Relaxed point defects in MgSiAsP (I212121)

Each is one defect in a periodic cell, named by the atoms that it adds and removes. Nearby atoms may have rearranged, and its site needn't be the most stable one. Unless it was free, the lattice is the bulk crystal's, which may come from another functional.

One interstitial S atom (As12Mg12P12SSi12, charge -2), loosely relaxed in r2SCAN:
49
Lattice="-2.8903 -8.7807 -5.218 2.8903 -8.7807 5.218 -11.5612 0 0" pbc="T T T"
Si -5.824 -10.172 -4.059
Si -11.526 -10.432 -4
Mg -2.87 -7.349 -3.866
As -7.084 -8.647 -2.771
As -4.616 -11.695 -2.664
As -12.68 -8.877 -2.662
As -10.189 -5.875 -2.724
As -4.544 -5.837 -2.681
As -10.251 -11.821 -2.589
Mg -8.568 -10.245 -1.363
Si -11.369 -7.4 -1.357
Mg -2.932 -10.223 -1.294
Si -5.817 -7.281 -1.299
Mg -8.598 -4.4 -1.264
Mg -2.887 -4.376 -1.324
Si -11.603 -13.163 -1.232
Si -5.8 -13.121 -1.168
P -1.287 -6.227 -0.26
P -10.003 -8.62 -0.054
P -4.34 -8.484 -0.069
P -4.356 -2.498 -0.123
P -4.231 -14.227 -0.011
P -1.425 -11.874 -0.034
P -10.149 -2.768 -0.03
P -7.307 -0.369 -0.001
P -1.379 -0.208 0.011
P -7.212 -11.869 0.054
P -7.239 -6.122 0.054
P -10.221 -14.289 0.155
S -3.779 -5.143 0.695
Mg -5.856 -16.001 0.809
Si -2.959 -7.093 1.142
Mg -0.118 -4.469 1.145
Si -2.821 -13.084 1.242
Mg 0.02 -10.199 1.218
Si -8.683 -7.343 1.243
Si -8.635 -13.124 1.287
Mg -5.735 -10.156 1.252
Mg -5.811 -4.981 1.817
As -1.66 -8.674 2.461
As -9.894 -11.657 2.609
As -4.092 -11.65 2.591
As -9.952 -5.851 2.585
As -7.402 -8.729 2.66
As -3.961 -6.303 3.44
Si -2.863 -10.108 3.883
Si -8.648 -10.227 3.976
Mg -0.02 -7.313 3.988
Mg -6.014 -7.397 4.384

One interstitial S atom (As12Mg12P12SSi12), loosely relaxed in r2SCAN:
49
Lattice="-2.8903 -8.7807 -5.218 2.8903 -8.7807 5.218 -11.5612 0 0" pbc="T T T"
Mg -8.624 -7.298 -4.204
Si -11.547 -10.329 -4.031
Si -5.8 -10.207 -3.991
Mg -2.896 -7.271 -3.978
As -12.73 -8.789 -2.769
As -10.182 -5.854 -2.752
As -4.615 -11.751 -2.675
As -7.083 -8.746 -2.697
As -10.303 -11.711 -2.646
As -4.529 -5.827 -2.632
Mg -2.843 -10.335 -1.453
Si -11.34 -7.426 -1.472
Si -11.557 -13.141 -1.278
Mg -8.613 -10.277 -1.269
Si -5.791 -7.336 -1.344
Mg -8.645 -4.434 -1.222
Si -5.874 -12.938 -1.052
Mg -2.918 -4.484 -1.089
P -1.25 -6.3 -0.298
P -4.331 -8.677 -0.221
P -4.314 -14.263 -0.076
P -4.327 -2.611 -0.054
P -1.431 -11.923 -0.037
P -10.022 -8.568 -0.032
P -7.167 -6.152 0.008
P -10.155 -2.719 -0.022
P -7.198 -0.347 -0.035
P -1.447 -0.221 0.012
P -10.136 -14.251 0.094
P -7.218 -11.736 0.271
Si -2.712 -7.573 0.83
Si -2.87 -13.133 1.223
Mg 0.036 -10.239 1.225
Mg -0.104 -4.494 1.156
Mg -5.788 -4.351 1.155
Si -8.643 -7.308 1.256
S -3.46 -5.664 1.349
Si -8.675 -13.073 1.36
Mg -5.702 -10.078 1.404
As -4.127 -11.722 2.611
As -1.646 -8.74 2.556
As -9.919 -5.823 2.567
As -9.99 -11.714 2.73
As -7.441 -8.706 2.714
As -4.671 -5.47 3.236
Si -2.868 -10.248 3.886
Mg 0.007 -7.274 3.945
Si -8.693 -10.231 3.985
Mg -5.93 -7.427 4.341

One interstitial S atom (As12Mg12P12SSi12, charge -1, atomic moments summing to 0.5 μB), loosely relaxed in r2SCAN:
49
Lattice="-2.8903 -8.7807 -5.218 2.8903 -8.7807 5.218 -11.5612 0 0" pbc="T T T"
Si -11.537 -10.423 -4.012
Si -5.833 -10.188 -4.011
Mg -2.925 -7.327 -3.879
As -12.677 -8.839 -2.754
As -7.143 -8.646 -2.813
As -10.143 -5.848 -2.76
As -4.631 -11.734 -2.694
As -10.272 -11.779 -2.6
As -4.526 -5.813 -2.608
As -7.374 -14.51 -1.708
Si -11.256 -7.467 -1.479
Mg -2.869 -10.324 -1.442
Si -5.836 -7.317 -1.36
Mg -8.549 -10.268 -1.328
Si -11.579 -13.158 -1.233
Mg -8.605 -4.427 -1.233
Si -5.827 -12.967 -1.053
Mg -2.897 -4.453 -1.116
Mg -8.946 -16.254 -0.75
P -1.185 -6.317 -0.386
P -4.346 -8.644 -0.248
P -4.239 -14.209 -0.058
P -1.414 -11.873 -0.022
P -9.968 -8.622 -0.035
P -7.175 -6.133 0.041
P -10.161 -2.767 -0.033
P -4.382 -2.615 -0.022
P -7.263 -0.396 -0.021
P -1.438 -0.224 0.005
P -10.238 -14.281 0.191
P -7.195 -11.745 0.241
Mg -5.886 -15.95 0.738
Si -2.75 -7.44 0.764
S -3.508 -5.506 1.048
Mg -0.122 -4.504 1.127
Si -2.816 -13.103 1.244
Si -8.667 -13.097 1.332
Mg 0.006 -10.174 1.264
Si -8.652 -7.308 1.255
Mg -5.696 -10.075 1.381
Mg -5.704 -4.53 1.407
As -4.108 -11.702 2.6
As -1.722 -8.628 2.557
As -9.935 -5.818 2.569
As -9.982 -11.699 2.698
As -7.44 -8.705 2.711
Si -2.879 -10.216 3.902
Si -8.684 -10.241 3.982
Mg 0.003 -7.269 3.968
